Relaxed structures: Zn0.8125Mg0.1875Se0.1875Te0.8125/Hg0.5Mg0.5S0.125Se0.875 on InP(001)

Each layer is strained to the substrate's lattice, and an alloy is one quasirandom cell.

Bulk Zn0.8125Mg0.1875Se0.1875Te0.8125, strained in its (001) plane (3 Mg, 3 Se, 13 Te and 13 Zn atoms), relaxed in r2SCAN+rVV10:
32
Lattice="8.3226 0 0 0 8.3226 0 0 0 12.5647" pbc="T T T"
Zn 0.093 -0.001 0.849
Zn 0.108 4.161 0.838
Zn 4.062 4.162 0.827
Mg 4.03 0 0.924
Se 2.073 4.161 2.324
Te 6.259 4.161 2.323
Se 1.978 0 2.417
Te 6.33 0 2.391
Zn 2.03 2.107 3.746
Zn 2.03 6.215 3.746
Zn 6.305 2.093 3.925
Zn 6.305 6.23 3.925
Te 4.115 2.044 5.312
Te 4.115 6.28 5.312
Te 0.057 2.076 5.498
Te 0.057 6.245 5.498
Mg 4.164 4.162 6.998
Zn 0.083 -0.001 7.127
Mg 4 0.001 7.141
Zn 0.027 4.161 7.063
Se 1.991 0 8.713
Te 6.288 0 8.691
Te 2.042 4.161 8.691
Te 6.309 4.161 8.693
Zn 2.051 1.999 10.163
Zn 2.051 6.324 10.163
Zn 6.282 2.084 10.278
Zn 6.282 6.238 10.277
Te 0.052 2.069 11.837
Te 4.127 2.108 11.754
Te 4.127 6.215 11.753
Te 0.052 6.253 11.837

Bulk Hg0.5Mg0.5S0.125Se0.875, strained in its (001) plane (8 Hg, 8 Mg, 2 S and 14 Se atoms), relaxed in r2SCAN+rVV10:
32
Lattice="8.3226 0 0 0 8.3226 0 0 0 12.3809" pbc="T T T"
Hg 0.015 4.224 0.67
Hg 4.137 4.219 0.685
Hg 0.092 8.263 0.774
Mg 4.101 8.321 0.81
Se 6.213 8.312 2.249
Se 6.245 4.189 2.295
S 2.164 8.219 2.306
Se 2.067 4.208 2.36
Hg 2.116 1.988 3.808
Mg 2.082 6.301 3.831
Hg 6.241 2.079 3.888
Hg 6.195 6.263 3.953
Se 0.08 6.332 5.409
Se 0.035 2.037 5.472
Se 4.156 2.05 5.545
Se 4.035 6.223 5.48
Mg 0.003 -0.001 7
Hg 0.069 4.202 7.012
Mg 4.162 4.162 6.989
Mg 4.117 8.27 7.005
Se 6.231 8.175 8.446
Se 2.055 0.006 8.526
Se 6.202 4.236 8.538
Se 2.189 4.201 8.621
Hg 6.184 2.01 9.993
Mg 2.082 2.078 10.023
Mg 6.301 6.245 10.141
Mg 2.025 6.295 10.091
Se 0.037 2.053 11.54
S 0.019 6.266 11.487
Se 4.151 6.376 11.533
Se 4.07 2.005 11.616

A superlattice of the two layers (14 Hg, 14 Mg, 3 S, 26 Se, 19 Te and 20 Zn atoms), relaxed in r2SCAN:
96
Lattice="8.3226 0 0 0 8.3226 0 0 0 37.4041" pbc="T T T"
Mg 4.023 0.002 0.816
Zn 0.123 4.176 0.838
Zn 4.074 4.179 0.89
Zn 0.124 8.303 0.858
Se 2.075 4.164 2.343
Te 6.283 4.169 2.33
Te 6.312 8.317 2.326
Se 2.025 8.321 2.396
Zn 2.052 2.098 3.73
Zn 2.052 6.225 3.733
Zn 6.319 2.062 3.89
Zn 6.316 6.263 3.901
Te 4.138 2.04 5.301
Te 4.135 6.277 5.308
Te 0.067 2.058 5.47
Te 0.068 6.258 5.474
Zn 0.032 4.156 7.012
Mg 4.187 4.157 6.986
Zn 0.091 8.319 7.12
Mg 4.025 8.322 7.127
Se 2.007 -0.001 8.692
Te 2.044 4.16 8.656
Te 6.333 4.16 8.671
Te 6.306 8.32 8.685
Zn 2.053 2.002 10.137
Zn 2.052 6.319 10.138
Zn 6.317 2.089 10.258
Zn 6.316 6.229 10.264
Te 4.14 2.103 11.708
Te 4.138 6.205 11.712
Te 0.067 2.079 11.841
Te 0.068 6.259 11.845
Zn 4.062 4.15 13.34
Zn 0.086 0.013 13.428
Zn 0.112 4.167 13.421
Mg 4.02 8.318 13.426
Te 6.29 0.002 14.942
Se 2.108 4.159 14.876
Te 6.222 4.159 14.869
Se 2.003 0.005 14.962
Zn 2.074 2.109 16.305
Zn 2.062 6.215 16.29
Zn 6.227 2.099 16.48
Zn 6.223 6.222 16.476
Te 0.04 2.114 17.949
Te 0.034 6.187 17.938
Te 4.092 6.364 17.944
Te 4.1 1.976 17.96
Hg 4.101 4.176 19.627
Hg 0.08 8.307 19.737
Mg 4.045 0.003 19.908
Hg 0.017 4.15 19.851
Se 6.201 0 21.266
Se 6.169 4.171 21.346
Se 2.122 4.199 21.442
S 2.111 8.258 21.368
Hg 2.104 2.006 22.928
Hg 6.205 2.068 22.945
Mg 2.074 6.323 22.861
Hg 6.195 6.266 22.981
Se 0.074 6.329 24.449
Se 8.319 2.021 24.545
Se 4.025 6.248 24.514
Se 4.151 2.059 24.638
Mg 4.134 4.197 26.03
Hg 0.042 4.203 26.061
Mg 0.011 8.3 26.064
Mg 4.121 8.271 26.061
Se 6.231 8.179 27.487
Se 6.17 4.254 27.583
Se 2.064 8.304 27.579
Se 2.172 4.192 27.672
Hg 6.155 2.023 29.021
Mg 2.093 2.058 29.056
Mg 2.04 6.276 29.15
Mg 6.293 6.26 29.175
Se 0.029 2.041 30.547
S 0.011 6.286 30.504
Se 4.162 6.378 30.589
Se 4.064 1.975 30.672
Hg 8.297 4.223 32.025
Hg 4.168 4.2 32.098
Hg 0.032 8.273 32.186
Mg 4.104 8.303 32.271
Se 2.041 4.236 33.701
Se 6.265 4.185 33.721
S 2.133 8.227 33.712
Se 6.208 8.306 33.732
Hg 2.092 2.037 35.148
Mg 2.078 6.291 35.191
Hg 6.308 2.099 35.36
Hg 6.267 6.234 35.43
Se 4.027 6.178 36.848
Se 0.108 2.067 36.935
Se 4.123 2.164 36.885
Se 0.153 6.249 36.885
